Relaxed point defects in Ca3TeSe2 (P-3m1)

Each is one defect in a periodic cell, named by the atoms that it adds and removes. Nearby atoms may have rearranged, and its site needn't be the most stable one. Unless it was free, the lattice is the bulk crystal's, which may come from another functional.

Ca in place of one Se atom (Ca28Se17Te9, charge +2), loosely relaxed in r2SCAN+rVV10:
54
Lattice="-12.8294 0 0 -6.4147 -11.1106 0 -6.4147 3.7035 10.5086" pbc="T T T"
Te -12.826 -7.252 0.135
Te -14.837 -3.78 0.139
Te -10.815 -3.778 0.135
Ca -19.244 -8.641 1.869
Ca -14.996 -8.64 1.883
Ca -10.66 -8.64 1.884
Ca -17.122 -4.963 1.886
Ca -8.534 -4.963 1.885
Ca -14.953 -1.207 1.884
Ca -10.702 -1.207 1.882
Ca -6.413 -1.229 1.879
Ca -12.824 -4.936 2.138
Se -19.243 -6.173 3.541
Se -8.543 -2.465 3.489
Se -4.284 -2.466 3.489
Se -14.966 1.236 3.541
Se -10.691 1.236 3.54
Se -6.414 1.229 3.49
Se -15.017 -6.203 3.598
Se -10.637 -6.204 3.6
Se -12.827 -2.406 3.597
Ca -17.123 -7.417 5.218
Ca -12.829 -7.424 5.202
Ca -8.533 -7.418 5.222
Ca -14.984 -3.695 5.203
Ca -10.672 -3.695 5.203
Ca -6.414 -3.678 5.176
Ca -12.829 0.019 5.219
Ca -8.531 -0.009 5.175
Ca -4.298 -0.01 5.175
Se -12.828 -4.937 6.842
Se -14.934 -8.657 6.878
Se -10.725 -8.657 6.877
Se -17.106 -4.907 6.876
Se -8.552 -4.905 6.876
Se -14.993 -1.253 6.873
Se -10.664 -1.252 6.874
Se -6.414 -1.235 6.91
Ca -12.824 2.472 8.398
Ca -14.929 -6.153 8.512
Ca -10.728 -6.154 8.513
Ca -12.829 -2.514 8.511
Ca -19.244 -5.599 8.639
Ca -17.101 -2.47 8.573
Ca -8.554 -2.47 8.575
Ca -15.455 0.949 8.633
Ca -10.198 0.945 8.639
Ca -6.413 1.235 8.58
Te -21.339 -7.43 10.308
Te -17.145 -7.429 10.31
Te -12.827 0.056 10.301
Te -12.829 -7.4 10.462
Te -14.962 -3.703 10.457
Te -10.695 -3.704 10.457

Ca in place of one Se atom (Ca28Se17Te9, charge +4), loosely relaxed in r2SCAN+rVV10:
54
Lattice="-12.8294 0 0 -6.4147 -11.1106 0 -6.4147 3.7035 10.5086" pbc="T T T"
Te -12.828 -7.226 0.15
Te -14.819 -3.793 0.151
Te -10.839 -3.793 0.153
Ca -19.244 -8.641 1.856
Ca -14.988 -8.632 1.884
Ca -10.667 -8.634 1.88
Ca -17.115 -4.963 1.887
Ca -8.544 -4.963 1.885
Ca -14.951 -1.212 1.882
Ca -10.706 -1.217 1.883
Ca -6.412 -1.232 1.946
Ca -12.827 -4.936 2.11
Se -12.826 -9.873 3.49
Se -10.689 -6.172 3.55
Se -8.549 -2.469 3.491
Se -4.276 -2.468 3.494
Se -19.245 -6.214 3.596
Se -14.965 -6.169 3.553
Se -12.829 -2.468 3.552
Se -14.933 1.257 3.594
Se -10.723 1.255 3.592
Ca -16.958 -7.324 5.092
Ca -8.7 -7.323 5.092
Ca -12.828 -0.166 5.091
Ca -12.825 -7.434 5.206
Ca -14.99 -3.688 5.21
Ca -10.665 -3.692 5.206
Ca -6.414 -3.674 5.176
Ca -8.524 -0.014 5.174
Ca -4.3 -0.012 5.176
Se -12.828 -4.938 6.822
Se -14.995 -8.65 6.874
Se -10.657 -8.649 6.875
Se -17.13 -4.965 6.871
Se -8.524 -4.969 6.872
Se -14.954 -1.197 6.872
Se -10.701 -1.2 6.871
Se -6.412 -1.236 6.918
Ca -14.91 -6.141 8.511
Ca -10.746 -6.142 8.509
Ca -12.829 -2.536 8.51
Ca -17.098 -2.471 8.571
Ca -8.555 -2.474 8.569
Ca -6.411 1.238 8.575
Ca -12.832 2.48 8.642
Ca -19.242 -5.529 8.684
Ca -15.515 0.917 8.684
Ca -10.147 0.918 8.682
Te -21.339 -7.43 10.29
Te -17.152 -7.432 10.285
Te -12.83 0.057 10.282
Te -12.824 -7.409 10.463
Te -14.969 -3.701 10.458
Te -10.686 -3.704 10.458

Ca in place of one Se atom (Ca28Se17Te9, charge +3, atomic moments summing to 0.2 μB), loosely relaxed in r2SCAN+rVV10:
54
Lattice="-12.8294 0 0 -6.4147 -11.1106 0 -6.4147 3.7035 10.5086" pbc="T T T"
Te -12.828 -7.237 0.142
Te -14.83 -3.785 0.143
Te -10.826 -3.785 0.141
Ca -19.243 -8.641 1.857
Ca -14.994 -8.633 1.882
Ca -10.662 -8.633 1.882
Ca -17.116 -4.965 1.884
Ca -8.54 -4.965 1.884
Ca -14.948 -1.212 1.883
Ca -10.708 -1.212 1.882
Ca -6.413 -1.232 1.913
Ca -12.827 -4.933 2.131
Se -12.828 -9.877 3.486
Se -8.547 -2.467 3.486
Se -4.28 -2.467 3.486
Se -19.243 -6.189 3.56
Se -15.003 -6.193 3.582
Se -10.653 -6.193 3.582
Se -12.828 -2.424 3.582
Se -14.953 1.244 3.559
Se -10.703 1.244 3.559
Ca -17.059 -7.382 5.169
Ca -12.828 -7.429 5.202
Ca -8.597 -7.382 5.169
Ca -14.987 -3.693 5.203
Ca -10.669 -3.692 5.203
Ca -6.413 -3.674 5.173
Ca -12.828 -0.051 5.169
Ca -8.526 -0.012 5.173
Ca -4.301 -0.013 5.173
Se -12.828 -4.938 6.832
Se -14.961 -8.654 6.875
Se -10.696 -8.654 6.875
Se -17.116 -4.932 6.872
Se -8.54 -4.932 6.873
Se -14.977 -1.231 6.87
Se -10.679 -1.231 6.87
Se -6.413 -1.236 6.914
Ca -14.918 -6.148 8.511
Ca -10.738 -6.147 8.511
Ca -12.828 -2.526 8.509
Ca -17.101 -2.47 8.571
Ca -8.555 -2.47 8.572
Ca -15.483 0.93 8.649
Ca -6.413 1.235 8.579
Ca -12.828 2.48 8.566
Ca -19.243 -5.561 8.654
Ca -10.173 0.929 8.651
Te -21.342 -7.429 10.299
Te -17.143 -7.429 10.298
Te -12.828 0.052 10.288
Te -12.828 -7.404 10.461
Te -14.965 -3.702 10.454
Te -10.69 -3.703 10.455

Ca in place of one Te atom (Ca28Se18Te8, charge +2), relaxed in r2SCAN+rVV10:
54
Lattice="-12.8294 0 0 -6.4147 -11.1106 0 -6.4147 3.7035 10.5086" pbc="T T T"
Te -15.042 -11.094 0.018
Te -10.618 -11.096 0.017
Ca -12.828 -1.063 0.24
Ca -19.244 -8.631 1.913
Ca -14.955 -8.604 1.913
Ca -10.704 -8.604 1.913
Ca -17.11 -4.941 1.887
Ca -12.829 -4.935 1.916
Ca -8.548 -4.941 1.888
Ca -6.415 -1.225 1.9
Ca -15.298 -1.247 2.219
Ca -10.36 -1.249 2.22
Se -12.829 -2.353 3.44
Se -19.244 -6.207 3.54
Se -14.971 -6.129 3.565
Se -10.688 -6.129 3.565
Se -6.415 1.23 3.583
Se -14.979 1.259 3.591
Se -10.68 1.259 3.591
Se -17.218 -2.549 3.665
Se -8.44 -2.549 3.666
Ca -17.107 -7.383 5.249
Ca -12.829 -7.375 5.216
Ca -8.552 -7.384 5.25
Ca -19.244 -3.857 5.296
Ca -14.972 -3.705 5.272
Ca -10.686 -3.706 5.273
Ca -12.829 0.042 5.27
Ca -8.553 0.001 5.251
Ca -4.276 0.002 5.251
Se -6.414 -1.397 6.839
Se -19.244 -8.607 6.93
Se -14.954 -8.625 6.917
Se -10.704 -8.625 6.917
Se -12.829 -4.907 6.903
Se -14.978 -1.222 6.921
Se -10.681 -1.223 6.921
Se -17.088 -4.955 6.964
Se -8.57 -4.955 6.963
Ca -6.414 0.981 8.144
Ca -14.955 -6.122 8.544
Ca -10.704 -6.121 8.543
Ca -19.244 -6.17 8.63
Ca -17.091 -2.473 8.607
Ca -8.568 -2.472 8.607
Ca -12.829 -2.442 8.593
Ca -14.947 1.263 8.575
Ca -10.712 1.263 8.574
Te -19.244 -3.666 10.503
Te -14.961 -3.701 10.503
Te -10.698 -3.701 10.502
Te -12.829 0.019 10.503
Te -17.195 0.191 10.492
Te -8.463 0.191 10.492

Ca in place of one Te atom (Ca28Se18Te8, charge +4), loosely relaxed in r2SCAN+rVV10:
54
Lattice="-12.8294 0 0 -6.4147 -11.1106 0 -6.4147 3.7035 10.5086" pbc="T T T"
Ca -12.83 -1.447 0.575
Ca -14.946 -8.593 1.903
Ca -10.712 -8.592 1.903
Ca -17.131 -4.95 1.894
Ca -12.828 -5 1.923
Ca -8.528 -4.95 1.894
Ca -6.416 -1.222 1.888
Ca -19.244 -8.472 2.03
Ca -10.215 -1.245 2.255
Ca -2.613 -1.244 2.254
Se -12.829 -2.255 3.299
Se -21.373 -9.855 3.539
Se -17.116 -9.855 3.539
Se -19.244 -6.155 3.589
Se -14.975 -6.119 3.559
Se -10.683 -6.119 3.56
Se -6.414 1.227 3.572
Se -17.257 -2.569 3.693
Se -8.402 -2.569 3.692
Ca -17.096 -7.386 5.245
Ca -12.829 -7.374 5.202
Ca -8.562 -7.387 5.246
Ca -19.245 -3.831 5.321
Ca -14.999 -3.707 5.27
Ca -10.658 -3.707 5.27
Ca -8.539 0.011 5.259
Ca -4.29 0.012 5.261
Ca -12.829 0.058 5.261
Se -19.244 -8.598 6.911
Se -17.114 -4.937 6.936
Se -12.829 -4.926 6.92
Se -8.545 -4.938 6.936
Se -6.415 -1.388 6.861
Se -14.976 -1.22 6.896
Se -10.682 -1.22 6.896
Se -14.925 -8.602 6.96
Se -10.732 -8.601 6.959
Ca -6.413 0.97 8.148
Ca -15.058 -6.067 8.451
Ca -10.601 -6.068 8.452
Ca -19.244 -6.172 8.62
Ca -17.077 -2.478 8.599
Ca -8.582 -2.48 8.598
Ca -12.829 -2.428 8.576
Ca -14.927 1.261 8.553
Ca -10.732 1.261 8.552
Te -21.506 -7.381 10.499
Te -16.982 -7.382 10.5
Te -14.919 -3.758 10.499
Te -10.74 -3.758 10.499
Te -19.244 -3.665 10.48
Te -12.829 0.023 10.498
Te -17.177 0.196 10.494
Te -8.482 0.193 10.493

Ca in place of one Te atom (Ca28Se18Te8, charge +3, atomic moments summing to 0.2 μB), loosely relaxed in r2SCAN+rVV10:
54
Lattice="-12.8294 0 0 -6.4147 -11.1106 0 -6.4147 3.7035 10.5086" pbc="T T T"
Ca -12.83 -1.357 0.529
Ca -19.244 -8.568 1.934
Ca -14.946 -8.589 1.9
Ca -10.712 -8.59 1.9
Ca -12.829 -4.969 1.914
Ca -17.127 -4.945 1.894
Ca -8.531 -4.945 1.894
Ca -6.415 -1.229 1.901
Ca -10.234 -1.235 2.228
Ca -2.595 -1.234 2.229
Se -12.83 -2.265 3.321
Se -21.388 -9.853 3.554
Se -17.101 -9.853 3.553
Se -19.244 -6.193 3.556
Se -14.97 -6.117 3.559
Se -10.688 -6.117 3.559
Se -6.415 1.233 3.573
Se -17.248 -2.566 3.695
Se -8.411 -2.566 3.695
Ca -17.101 -7.381 5.244
Ca -12.829 -7.37 5.206
Ca -8.557 -7.381 5.244
Ca -19.244 -3.857 5.336
Ca -14.993 -3.711 5.278
Ca -10.665 -3.711 5.279
Ca -8.538 0.011 5.263
Ca -4.291 0.012 5.263
Ca -12.829 0.056 5.255
Se -19.244 -8.602 6.911
Se -14.95 -8.613 6.922
Se -10.708 -8.613 6.922
Se -12.829 -4.91 6.901
Se -6.415 -1.374 6.865
Se -14.972 -1.219 6.896
Se -10.686 -1.219 6.896
Se -17.073 -4.958 6.968
Se -8.585 -4.958 6.968
Ca -6.414 1.02 8.152
Ca -14.956 -6.128 8.543
Ca -10.703 -6.129 8.544
Ca -19.244 -6.163 8.607
Ca -17.079 -2.473 8.594
Ca -8.58 -2.473 8.594
Ca -12.829 -2.434 8.578
Ca -14.931 1.263 8.553
Ca -10.727 1.263 8.553
Te -21.444 -7.382 10.506
Te -17.043 -7.383 10.506
Te -19.244 -3.657 10.479
Te -14.95 -3.713 10.498
Te -10.709 -3.713 10.498
Te -12.829 0.022 10.497
Te -17.167 0.191 10.487
Te -8.491 0.19 10.487
